Relaxed structures from a DFT study of Al on In's site in free-standing monolayer InSe

They can include metastable forms and reference structures, such as a clean host or a free molecule. Learned potentials proposed many of the starting structures, and made any amorphous part.

A slab (AlIn71Se72, charge +1, net moment 1 μB), relaxed in HSE06:
144
Lattice="24.2335 0 0 -12.1167 20.9868 0 0 0 21" pbc="T T F"
Se 4.064 2.346 7.812
Se 20.169 2.346 7.812
Se -2.023 5.85 7.832
Se 2.023 5.85 7.832
Se -8.062 16.31 7.832
Se 8.062 16.31 7.832
Se 12.117 16.294 7.812
Se -6.039 19.814 7.832
Se 6.038 19.814 7.832
Se 8.087 2.331 7.861
Se 12.117 2.331 7.86
Se 16.146 2.331 7.861
Se 6.062 5.838 7.861
Se 10.098 5.83 7.861
Se 14.135 5.83 7.861
Se 18.171 5.838 7.861
Se -4.04 9.332 7.862
Se 0 9.331 7.859
Se 4.04 9.332 7.862
Se 8.077 9.328 7.86
Se 12.117 9.326 7.861
Se 16.156 9.328 7.86
Se -6.055 12.822 7.862
Se -2.018 12.826 7.859
Se 2.018 12.826 7.859
Se 6.055 12.822 7.862
Se 10.091 12.818 7.861
Se 14.142 12.818 7.861
Se -4.036 16.321 7.86
Se 0 16.322 7.859
Se 4.035 16.321 7.86
Se -2.015 19.82 7.862
Se 2.015 19.82 7.862
Se 0 2.324 7.991
Se -10.104 19.825 7.991
Se 10.104 19.825 7.991
In 4.113 0.038 9.086
In 8.09 -0.001 9.112
In 12.117 0.003 9.119
In 16.143 -0.001 9.112
In 20.12 0.038 9.086
In 2.089 3.544 9.086
In 6.078 3.509 9.105
In 10.106 3.502 9.117
In 14.127 3.502 9.117
In 18.155 3.509 9.105
In 22.144 3.544 9.086
In -4.044 7.007 9.112
In 0 7.002 9.103
In 4.044 7.007 9.112
In 8.086 7.001 9.117
In 12.117 6.996 9.118
In 16.147 7.001 9.117
In -2.02 10.498 9.116
In 2.02 10.498 9.116
In 6.061 10.492 9.119
In 10.097 10.484 9.117
In 14.136 10.484 9.117
In 18.172 10.492 9.119
In -8.071 13.981 9.112
In -4.035 13.988 9.116
In 0 13.991 9.116
In 4.035 13.988 9.116
In 8.071 13.981 9.112
In 12.117 13.968 9.104
In 10.092 17.406 9.086
In 14.141 17.406 9.086
In -6.053 17.486 9.103
In -2.015 17.487 9.116
In 2.015 17.487 9.116
In 6.052 17.486 9.103
In 0 0 9.197
In 8.078 -0.001 11.916
In 12.117 0.003 11.92
In 16.155 -0.001 11.916
In 4.101 0.064 11.873
In 20.132 0.064 11.873
In 2.106 3.52 11.873
In 6.082 3.511 11.909
In 10.106 3.502 11.917
In 14.127 3.502 11.917
In 18.151 3.511 11.909
In 22.127 3.52 11.873
In -4.039 6.996 11.916
In 0 6.991 11.903
In 4.038 6.996 11.916
In 8.085 7.001 11.917
In 12.117 6.996 11.919
In 16.148 7.001 11.917
In -2.019 10.495 11.915
In 2.019 10.495 11.915
In 6.061 10.492 11.92
In 10.096 10.484 11.917
In 14.137 10.484 11.917
In 18.172 10.492 11.92
In -8.077 13.991 11.916
In -4.038 13.991 11.915
In 0 13.991 11.917
In 4.037 13.991 11.915
In 8.077 13.991 11.916
In 12.117 13.964 11.909
In 10.121 17.403 11.873
In 14.112 17.403 11.873
In -6.063 17.491 11.903
In -2.018 17.488 11.915
In 2.018 17.488 11.915
In 6.062 17.491 11.903
Al 0 0 12.099
Se 0 2.234 12.942
Se -10.183 19.87 12.942
Se 10.182 19.87 12.942
Se 4.057 2.343 13.188
Se 8.08 2.331 13.167
Se 12.117 2.331 13.177
Se 16.153 2.331 13.166
Se 20.176 2.343 13.188
Se -2.01 5.809 13.168
Se 2.009 5.809 13.168
Se 6.058 5.833 13.166
Se 10.097 5.83 13.174
Se 14.136 5.83 13.174
Se 18.175 5.833 13.167
Se -4.036 9.323 13.169
Se 0 9.314 13.162
Se 4.036 9.323 13.169
Se 8.077 9.328 13.177
Se 12.117 9.328 13.174
Se 16.156 9.328 13.177
Se -6.061 12.83 13.17
Se -2.02 12.825 13.171
Se 2.02 12.825 13.171
Se 6.061 12.83 13.169
Se 10.095 12.824 13.166
Se 14.138 12.824 13.167
Se -8.091 16.342 13.168
Se -4.05 16.33 13.162
Se 0 16.324 13.171
Se 4.05 16.33 13.162
Se 8.091 16.342 13.168
Se 12.116 16.302 13.188
Se -6.082 19.823 13.169
Se -2.025 19.821 13.169
Se 2.025 19.821 13.169
Se 6.081 19.823 13.168

A slab (AlIn71Se72), relaxed in HSE06:
144
Lattice="24.2335 0 0 -12.1167 20.9868 0 0 0 21" pbc="T T F"
Se 4.046 2.336 7.827
Se 20.187 2.337 7.828
Se -2.019 5.831 7.844
Se 2.019 5.832 7.844
Se -8.077 16.323 7.844
Se 8.076 16.323 7.844
Se 12.116 16.314 7.828
Se -6.058 19.82 7.843
Se 6.057 19.819 7.844
Se -0.001 2.277 7.885
Se 8.08 2.331 7.861
Se 12.117 2.331 7.864
Se 16.154 2.331 7.861
Se 6.059 5.832 7.861
Se 10.098 5.83 7.866
Se 14.136 5.83 7.866
Se 18.175 5.832 7.862
Se -4.039 9.327 7.867
Se 0 9.329 7.86
Se 4.039 9.327 7.866
Se 8.077 9.328 7.865
Se 12.117 9.328 7.866
Se 16.156 9.328 7.865
Se -6.06 12.825 7.866
Se -2.02 12.825 7.864
Se 2.019 12.825 7.864
Se 6.059 12.825 7.866
Se 10.096 12.824 7.862
Se 14.138 12.823 7.861
Se -4.038 16.322 7.859
Se 0 16.323 7.864
Se 4.037 16.322 7.859
Se -10.146 19.848 7.884
Se -2.02 19.822 7.866
Se 2.02 19.822 7.866
Se 10.145 19.849 7.887
In 4.027 0 9.073
In 12.117 0 9.119
In 20.205 0.002 9.075
In -2.016 3.488 9.076
In 2.015 3.488 9.074
In 6.053 3.495 9.104
In 10.097 3.497 9.117
In 14.136 3.497 9.118
In 18.181 3.495 9.105
In -4.033 6.99 9.113
In 0 6.992 9.102
In 4.033 6.99 9.112
In 8.077 6.996 9.117
In 12.117 6.996 9.12
In 16.157 6.996 9.118
In -6.058 10.494 9.12
In -2.019 10.493 9.117
In 2.018 10.493 9.117
In 6.058 10.493 9.12
In 10.097 10.494 9.118
In 14.137 10.494 9.118
In -8.08 13.999 9.113
In -4.039 13.992 9.116
In 0 13.991 9.118
In 4.039 13.992 9.117
In 8.08 13.999 9.113
In 12.117 13.997 9.105
In -10.105 17.498 9.075
In -6.062 17.491 9.101
In -2.021 17.488 9.116
In 2.02 17.488 9.116
In 6.062 17.491 9.102
In 10.103 17.497 9.075
In -4.047 20.985 9.111
In 4.047 20.985 9.112
In 0.001 0.002 9.303
In 4.019 0.026 11.869
In 8.059 -0.002 11.912
In 12.117 -0.001 11.919
In 16.175 -0.002 11.913
In 20.217 0.026 11.871
In 2.031 3.467 11.87
In 6.056 3.497 11.904
In 10.097 3.496 11.916
In 14.137 3.496 11.917
In 18.178 3.496 11.906
In 22.204 3.465 11.871
In -4.027 6.98 11.914
In 0 6.98 11.901
In 4.028 6.98 11.913
In 8.076 6.996 11.916
In 12.117 6.996 11.919
In 16.158 6.996 11.917
In -6.058 10.494 11.92
In -2.017 10.49 11.916
In 2.017 10.49 11.916
In 6.058 10.494 11.919
In 10.096 10.495 11.917
In 14.138 10.495 11.917
In -8.085 14.009 11.913
In -4.041 13.995 11.916
In 0 13.991 11.917
In 4.041 13.995 11.916
In 8.086 14.009 11.913
In 12.117 13.994 11.906
In -6.071 17.497 11.9
In -2.024 17.489 11.915
In 2.024 17.489 11.915
In 6.072 17.497 11.902
In 10.13 17.495 11.871
In 14.103 17.496 11.87
Al 0 -0.001 12.009
Se 0.001 2.201 13.056
Se -10.209 19.887 13.055
Se 10.211 19.886 13.056
Se 4.037 2.33 13.162
Se 8.072 2.331 13.164
Se 12.117 2.331 13.172
Se 16.162 2.331 13.164
Se 20.198 2.33 13.164
Se -2.005 5.788 13.152
Se 2.006 5.789 13.152
Se 6.054 5.825 13.164
Se 10.095 5.828 13.17
Se 14.138 5.829 13.17
Se 18.18 5.825 13.165
Se -4.035 9.317 13.166
Se 0 9.311 13.163
Se 4.035 9.317 13.165
Se 8.078 9.328 13.172
Se 12.117 9.33 13.17
Se 16.156 9.328 13.173
Se -6.066 12.834 13.166
Se -2.021 12.824 13.169
Se 2.022 12.824 13.169
Se 6.066 12.834 13.165
Se 10.099 12.832 13.165
Se 14.134 12.832 13.165
Se -4.053 16.331 13.163
Se 0 16.326 13.168
Se 4.053 16.331 13.163
Se 12.117 16.327 13.163
Se -8.106 16.356 13.151
Se 8.106 16.356 13.153
Se -6.1 19.829 13.152
Se -2.031 19.823 13.165
Se 2.031 19.823 13.165
Se 6.101 19.829 13.152

A slab (AlIn71Se72, charge -1, net moment 1 μB), relaxed in r2SCAN+rVV10:
144
Lattice="24.0428 0 0 -12.0214 20.8217 0 0 0 21" pbc="T T F"
Se 4.017 2.319 7.81
Se 8.02 2.314 7.838
Se 12.025 2.314 7.844
Se 16.031 2.312 7.845
Se 20.031 2.318 7.816
Se -2 5.784 7.826
Se 2.005 5.785 7.826
Se 6.014 5.788 7.84
Se 10.021 5.785 7.847
Se 14.028 5.785 7.847
Se 18.034 5.786 7.846
Se 0.003 9.257 7.841
Se 4.011 9.254 7.849
Se 8.017 9.257 7.848
Se 16.032 9.256 7.848
Se -2 12.725 7.846
Se 2.008 12.726 7.847
Se 14.029 12.725 7.849
Se -8.012 16.196 7.829
Se -4.004 16.194 7.841
Se 0.004 16.195 7.846
Se 4.011 16.195 7.846
Se 8.017 16.196 7.834
Se 12.024 16.186 7.819
Se -6.009 19.664 7.824
Se -2.001 19.667 7.846
Se 2.009 19.666 7.849
Se 6.015 19.664 7.832
Se 0.001 2.246 7.881
Se -4.005 9.253 7.85
Se 12.024 9.257 7.851
Se -6.01 12.726 7.851
Se 6.016 12.726 7.854
Se 10.019 12.725 7.85
Se -10.074 19.698 7.884
Se 10.076 19.697 7.89
In 4 0.003 9.081
In 8.008 -0.001 9.113
In 12.024 0.001 9.122
In 16.039 -0.002 9.12
In 20.048 0.004 9.091
In -1.997 3.462 9.083
In 2.002 3.46 9.08
In 6.01 3.469 9.105
In 10.02 3.47 9.118
In 14.028 3.47 9.12
In 18.04 3.467 9.113
In -3.998 6.934 9.118
In 0.002 6.937 9.105
In 4.004 6.934 9.116
In 8.015 6.942 9.12
In 12.024 6.941 9.123
In 16.032 6.942 9.122
In -6.008 10.412 9.127
In -1.999 10.411 9.121
In 2.005 10.412 9.12
In 6.014 10.411 9.126
In 10.02 10.413 9.126
In 14.029 10.412 9.125
In -8.014 13.891 9.121
In -4.003 13.883 9.121
In 0.003 13.882 9.122
In 4.01 13.884 9.124
In 8.02 13.89 9.125
In 12.024 13.888 9.118
In -10.022 17.36 9.087
In -6.012 17.355 9.106
In -2.002 17.351 9.118
In 2.007 17.351 9.122
In 6.018 17.354 9.113
In 10.027 17.358 9.091
In 0.003 0.002 9.341
In 3.994 0.026 11.865
In 7.999 -0.001 11.902
In 12.025 0 11.91
In 20.056 0.028 11.874
In 2.018 3.444 11.864
In 22.031 3.446 11.867
In 6.014 3.471 11.894
In 10.02 3.469 11.905
In 14.029 3.469 11.908
In 18.037 3.47 11.902
In -3.992 6.926 11.908
In 0.002 6.929 11.893
In 3.999 6.926 11.906
In 8.015 6.942 11.908
In 12.025 6.941 11.911
In 16.033 6.943 11.91
In -6.007 10.412 11.915
In -1.998 10.408 11.908
In 2.005 10.409 11.908
In 6.013 10.412 11.914
In 10.02 10.413 11.913
In 14.03 10.413 11.913
In -8.018 13.899 11.911
In -4.006 13.885 11.908
In 0.003 13.882 11.91
In 4.012 13.886 11.911
In 8.024 13.899 11.914
In 12.025 13.883 11.907
In -6.02 17.359 11.893
In -2.004 17.352 11.906
In 2.01 17.352 11.909
In 6.026 17.36 11.901
In 10.051 17.352 11.875
In 13.998 17.354 11.871
In 4.028 20.819 11.909
Al 0.003 0.002 12.04
Se 0.004 2.195 13.081
Se -10.118 19.727 13.08
Se 10.127 19.726 13.083
Se 4.011 2.315 13.175
Se 8.012 2.313 13.176
Se 12.024 2.314 13.184
Se 16.036 2.313 13.181
Se 20.042 2.318 13.183
Se -1.985 5.748 13.171
Se 1.992 5.746 13.167
Se 6.01 5.78 13.178
Se 10.019 5.782 13.182
Se 14.03 5.783 13.185
Se 18.039 5.782 13.181
Se -3.999 9.244 13.181
Se 0.004 9.24 13.178
Se 4.006 9.244 13.18
Se 8.017 9.254 13.188
Se 12.025 9.256 13.187
Se 16.033 9.254 13.19
Se -6.013 12.734 13.182
Se -2.002 12.724 13.184
Se 2.008 12.724 13.185
Se 6.02 12.732 13.184
Se 10.022 12.729 13.186
Se 14.028 12.73 13.185
Se -8.035 16.228 13.173
Se -4.017 16.203 13.177
Se 0.002 16.198 13.183
Se 4.022 16.204 13.182
Se 8.043 16.227 13.178
Se 12.026 16.197 13.187
Se -6.047 19.673 13.167
Se -2.012 19.668 13.176
Se 2.016 19.668 13.181
Se 6.053 19.674 13.175

A slab (AlIn71Se72, charge -2), relaxed in r2SCAN+rVV10:
144
Lattice="24.0428 0 0 -12.0214 20.8217 0 0 0 21" pbc="T T F"
Se 4.023 2.32 7.807
Se 8.022 2.315 7.843
Se 12.029 2.315 7.846
Se 16.033 2.314 7.842
Se 20.035 2.321 7.811
Se -1.997 5.785 7.819
Se 2.008 5.785 7.83
Se 6.017 5.788 7.841
Se 10.024 5.786 7.848
Se 14.031 5.785 7.847
Se 18.037 5.787 7.848
Se -4.001 9.252 7.85
Se 0.007 9.258 7.838
Se 4.014 9.254 7.846
Se 8.02 9.257 7.846
Se 12.028 9.256 7.848
Se 16.036 9.256 7.843
Se -6.006 12.726 7.847
Se -1.997 12.726 7.844
Se 2.011 12.726 7.844
Se 10.022 12.725 7.844
Se 14.033 12.725 7.844
Se -8.008 16.198 7.824
Se -4 16.196 7.84
Se 0.007 16.196 7.844
Se 4.013 16.196 7.841
Se 8.019 16.197 7.824
Se 12.029 16.187 7.807
Se -6.006 19.666 7.826
Se -2 19.669 7.848
Se 2.011 19.668 7.849
Se 6.016 19.667 7.825
Se 0.005 2.248 7.878
Se 6.019 12.726 7.85
Se -10.07 19.701 7.884
Se 10.08 19.699 7.885
In 4.004 0.007 9.083
In 8.011 0 9.117
In 12.027 0.002 9.124
In 16.043 0 9.117
In 20.049 0.006 9.083
In -1.992 3.464 9.082
In 2.007 3.458 9.079
In 6.012 3.47 9.109
In 10.024 3.471 9.122
In 14.033 3.471 9.122
In 18.043 3.467 9.111
In -3.992 6.933 9.118
In 0.001 6.939 9.102
In 4.008 6.936 9.118
In 8.018 6.943 9.122
In 12.028 6.942 9.124
In 16.034 6.945 9.122
In -6.005 10.412 9.124
In -1.995 10.412 9.119
In 2.009 10.412 9.119
In 6.016 10.411 9.125
In 10.023 10.413 9.122
In 14.034 10.412 9.122
In -8.009 13.892 9.116
In -4 13.884 9.118
In 0.007 13.882 9.121
In 4.013 13.884 9.121
In 8.023 13.892 9.118
In 12.028 13.89 9.109
In -10.019 17.359 9.083
In -6.009 17.355 9.105
In -1.998 17.353 9.119
In 2.011 17.352 9.12
In 6.021 17.357 9.105
In 10.032 17.358 9.081
In 0.004 0.002 9.338
In 3.996 0.029 11.87
In 8.001 0 11.91
In 12.027 0.001 11.916
In 16.051 -0.001 11.91
In 20.056 0.027 11.87
In 2.02 3.44 11.866
In 22.032 3.448 11.87
In 6.015 3.473 11.902
In 10.024 3.47 11.913
In 14.032 3.471 11.913
In 18.037 3.468 11.903
In -3.988 6.925 11.911
In 0.001 6.929 11.893
In 4.002 6.928 11.91
In 8.018 6.943 11.913
In 12.028 6.942 11.915
In 16.035 6.945 11.913
In -6.004 10.414 11.916
In -1.995 10.408 11.91
In 2.008 10.409 11.91
In 6.015 10.412 11.917
In 10.023 10.415 11.913
In 14.034 10.413 11.913
In -8.014 13.902 11.908
In -4.003 13.886 11.909
In 0.006 13.882 11.912
In 4.015 13.886 11.911
In 8.028 13.902 11.91
In 12.028 13.885 11.901
In -6.017 17.361 11.896
In -2.001 17.354 11.91
In 2.013 17.352 11.911
In 6.029 17.36 11.896
In 10.056 17.353 11.868
In 14.002 17.355 11.87
Al 0.004 0.002 12.04
Se 0.004 2.193 13.084
Se -10.119 19.728 13.08
Se 10.129 19.726 13.078
Se 4.011 2.317 13.184
Se 8.014 2.314 13.183
Se 12.027 2.315 13.191
Se 16.038 2.312 13.186
Se 20.044 2.316 13.183
Se -1.983 5.747 13.178
Se 1.992 5.745 13.164
Se 6.012 5.782 13.185
Se 10.022 5.785 13.188
Se 14.033 5.784 13.19
Se 18.041 5.781 13.18
Se -3.997 9.244 13.182
Se 0.007 9.239 13.18
Se 4.008 9.245 13.185
Se 8.021 9.257 13.191
Se 12.028 9.258 13.189
Se 16.036 9.257 13.193
Se -6.011 12.736 13.183
Se -2 12.724 13.185
Se 2.011 12.724 13.187
Se 6.024 12.735 13.183
Se 10.026 12.733 13.183
Se 14.031 12.732 13.181
Se -8.034 16.229 13.174
Se -4.014 16.204 13.18
Se 0.006 16.198 13.186
Se 4.028 16.204 13.181
Se 8.047 16.23 13.174
Se 12.029 16.197 13.184
Se -6.046 19.674 13.173
Se -2.009 19.669 13.184
Se 2.019 19.668 13.184
Se 6.054 19.672 13.174

A slab (AlIn71Se72, charge +2), relaxed in HSE06:
144
Lattice="24.2335 0 0 -12.1167 20.9868 0 0 0 21" pbc="T T F"
Se 4.078 2.354 7.814
Se 20.155 2.354 7.814
Se 0 2.509 7.79
Se 12.117 16.278 7.814
Se -9.944 19.733 7.79
Se 9.944 19.733 7.79
Se 8.094 2.333 7.87
Se 12.117 2.329 7.874
Se 16.139 2.333 7.87
Se -2.028 5.847 7.865
Se 2.028 5.847 7.865
Se 6.067 5.843 7.87
Se 10.1 5.831 7.874
Se 14.133 5.832 7.874
Se 18.166 5.843 7.87
Se -4.04 9.335 7.874
Se 0 9.331 7.871
Se 4.04 9.335 7.875
Se 8.076 9.329 7.874
Se 12.117 9.324 7.874
Se 16.158 9.329 7.874
Se -6.053 12.821 7.875
Se -2.018 12.826 7.877
Se 2.018 12.826 7.877
Se 6.053 12.821 7.875
Se 10.09 12.811 7.87
Se 14.144 12.811 7.87
Se -8.068 16.307 7.865
Se -4.036 16.321 7.872
Se 0 16.322 7.877
Se 4.036 16.321 7.872
Se 8.068 16.307 7.865
Se -6.04 19.82 7.866
Se -2.013 19.818 7.875
Se 2.013 19.818 7.875
Se 6.04 19.82 7.865
In 0 0 8.023
In 8.109 0.007 9.131
In 12.117 0.003 9.137
In 16.124 0.007 9.131
In 4.131 0.07 9.103
In 20.102 0.07 9.103
In 2.126 3.543 9.102
In 6.108 3.526 9.118
In 10.114 3.508 9.133
In 14.12 3.508 9.133
In 18.126 3.526 9.118
In 22.107 3.543 9.102
In 0 7.015 9.123
In 4.06 7.02 9.131
In 8.094 7.005 9.133
In 12.117 6.996 9.134
In 16.139 7.005 9.133
In 20.173 7.02 9.131
In -2.02 10.5 9.133
In 2.02 10.5 9.133
In 6.061 10.492 9.137
In 10.098 10.474 9.133
In 14.136 10.474 9.133
In 18.172 10.492 9.137
In 12.117 13.934 9.118
In -4.033 13.988 9.134
In 0 13.991 9.135
In 4.033 13.988 9.133
In 8.068 13.961 9.131
In 16.165 13.961 9.131
In 10.112 17.374 9.102
In 14.122 17.374 9.102
In -6.041 17.479 9.124
In -2.014 17.486 9.134
In 2.014 17.486 9.134
In 6.041 17.479 9.123
In 8.095 0.006 11.934
In 12.117 0.002 11.939
In 16.139 0.006 11.934
In 4.107 0.086 11.898
In 20.126 0.086 11.897
In 2.129 3.515 11.897
In 6.108 3.527 11.926
In 10.113 3.506 11.935
In 14.121 3.506 11.935
In 18.125 3.527 11.926
In 22.105 3.515 11.896
In 0 7.002 11.919
In 4.053 7.007 11.934
In 8.093 7.005 11.935
In 12.117 6.996 11.936
In 16.141 7.005 11.935
In 20.181 7.007 11.933
In -2.019 10.497 11.934
In 2.019 10.497 11.934
In 6.06 10.492 11.939
In 10.097 10.476 11.935
In 14.137 10.476 11.935
In 18.173 10.492 11.939
In 12.117 13.933 11.926
In -4.036 13.991 11.935
In 0 13.991 11.936
In 4.036 13.99 11.935
In 8.075 13.973 11.934
In 16.159 13.973 11.934
In 10.137 17.386 11.897
In 14.096 17.386 11.897
In -6.053 17.486 11.919
In -2.017 17.487 11.935
In 2.017 17.487 11.935
In 6.053 17.486 11.919
Al 0 -0.001 12.885
Se 0 2.312 13.092
Se -10.114 19.83 13.094
Se 10.114 19.83 13.094
Se 8.086 2.334 13.189
Se 12.117 2.331 13.197
Se 16.148 2.334 13.189
Se 4.071 2.351 13.21
Se 20.163 2.351 13.21
Se -2.013 5.802 13.169
Se 2.013 5.802 13.169
Se 6.064 5.836 13.189
Se 10.099 5.83 13.194
Se 14.135 5.83 13.194
Se 18.17 5.836 13.189
Se -4.035 9.324 13.193
Se 0 9.313 13.186
Se 4.035 9.324 13.193
Se 8.077 9.328 13.197
Se 12.117 9.326 13.194
Se 16.157 9.328 13.197
Se -6.059 12.83 13.193
Se -2.02 12.825 13.191
Se 2.02 12.825 13.191
Se 6.059 12.83 13.193
Se 10.095 12.818 13.189
Se 14.139 12.817 13.189
Se -8.099 16.343 13.169
Se -4.051 16.33 13.187
Se 0 16.324 13.191
Se 4.051 16.33 13.187
Se 8.099 16.343 13.169
Se 12.117 16.286 13.21
Se -6.086 19.829 13.17
Se -2.024 19.819 13.193
Se 2.024 19.819 13.193
Se 6.086 19.829 13.169

A slab (AlIn71Se72, charge +1, net moment 1 μB), relaxed in HSE06:
144
Lattice="24.2335 0 0 -12.1167 20.9868 0 0 0 21" pbc="T T F"
Se 4.063 2.346 7.811
Se 20.169 2.345 7.814
Se -2.024 5.851 7.832
Se 2.023 5.852 7.832
Se -8.062 16.309 7.831
Se 8.061 16.31 7.835
Se 12.116 16.295 7.813
Se -6.038 19.813 7.831
Se 6.038 19.814 7.835
Se 8.087 2.33 7.86
Se 12.117 2.331 7.862
Se 16.147 2.33 7.863
Se 6.061 5.838 7.861
Se 10.098 5.83 7.863
Se 14.135 5.83 7.864
Se 18.172 5.838 7.862
Se -4.04 9.332 7.863
Se 0 9.332 7.86
Se 4.04 9.333 7.863
Se 8.077 9.328 7.862
Se 12.117 9.326 7.864
Se 16.157 9.328 7.861
Se -6.055 12.822 7.862
Se -2.018 12.826 7.861
Se 2.018 12.826 7.862
Se 6.055 12.822 7.865
Se 10.091 12.819 7.863
Se 14.141 12.818 7.862
Se -4.035 16.321 7.86
Se 0 16.322 7.862
Se 4.036 16.321 7.863
Se -2.015 19.82 7.863
Se 2.015 19.82 7.865
Se -0.001 2.327 7.983
Se -10.102 19.823 7.981
Se 10.103 19.824 7.986
In 4.111 0.035 9.082
In 8.089 -0.001 9.112
In 12.116 0.003 9.121
In 16.144 -0.001 9.116
In 20.122 0.036 9.087
In 2.087 3.543 9.082
In 6.077 3.508 9.103
In 10.105 3.502 9.118
In 14.128 3.502 9.119
In 18.156 3.509 9.106
In 22.146 3.543 9.084
In -4.044 7.007 9.113
In -0.001 7.003 9.103
In 4.044 7.006 9.113
In 8.085 7 9.118
In 12.117 6.996 9.12
In 16.148 7.001 9.118
In -2.02 10.498 9.116
In 2.02 10.498 9.117
In 6.061 10.492 9.121
In 10.097 10.484 9.119
In 14.137 10.484 9.118
In 18.172 10.492 9.12
In -8.071 13.981 9.113
In -4.035 13.988 9.116
In 0 13.991 9.118
In 4.035 13.988 9.119
In 8.071 13.982 9.116
In 12.117 13.97 9.106
In 10.093 17.408 9.086
In 14.141 17.408 9.084
In -6.053 17.485 9.102
In -2.015 17.487 9.117
In 2.015 17.487 9.119
In 6.053 17.486 9.107
In 0.002 0.001 9.184
In 8.078 -0.001 11.915
In 12.117 0.002 11.921
In 16.157 -0.002 11.919
In 4.1 0.062 11.871
In 20.133 0.062 11.876
In 2.105 3.52 11.871
In 6.081 3.511 11.907
In 10.105 3.501 11.917
In 14.129 3.501 11.919
In 18.153 3.51 11.911
In 22.129 3.519 11.873
In -4.038 6.996 11.916
In 0 6.991 11.903
In 4.038 6.996 11.916
In 8.084 7.001 11.917
In 12.117 6.996 11.92
In 16.149 7.001 11.918
In -2.019 10.495 11.915
In 2.019 10.495 11.916
In 6.061 10.493 11.921
In 10.096 10.486 11.919
In 14.137 10.485 11.918
In 18.173 10.492 11.92
In -8.077 13.993 11.916
In -4.037 13.991 11.915
In 0 13.991 11.918
In 4.038 13.991 11.918
In 8.077 13.993 11.919
In 12.117 13.966 11.91
In 10.121 17.403 11.875
In 14.112 17.405 11.872
In -6.063 17.491 11.902
In -2.018 17.488 11.916
In 2.019 17.488 11.918
In 6.063 17.492 11.907
Al 0.002 -0.001 12.096
Se 0.001 2.232 12.942
Se -10.182 19.87 12.945
Se 10.185 19.871 12.944
Se 4.056 2.342 13.185
Se 8.079 2.33 13.165
Se 12.116 2.331 13.177
Se 16.154 2.33 13.169
Se 20.178 2.342 13.189
Se -2.009 5.808 13.168
Se 2.009 5.808 13.168
Se 6.058 5.832 13.166
Se 10.096 5.829 13.174
Se 14.137 5.829 13.175
Se 18.176 5.832 13.167
Se -4.036 9.322 13.17
Se 0 9.314 13.163
Se 4.036 9.322 13.17
Se 8.077 9.328 13.177
Se 12.117 9.328 13.174
Se 16.156 9.328 13.177
Se -6.061 12.831 13.169
Se -2.02 12.825 13.171
Se 2.02 12.825 13.173
Se 6.061 12.83 13.172
Se 10.095 12.825 13.168
Se 14.139 12.825 13.167
Se -8.091 16.343 13.168
Se -4.051 16.33 13.162
Se 0 16.324 13.172
Se 4.05 16.33 13.165
Se 8.091 16.343 13.173
Se 12.118 16.303 13.189
Se -6.082 19.823 13.167
Se -2.025 19.821 13.17
Se 2.025 19.821 13.172
Se 6.082 19.823 13.173
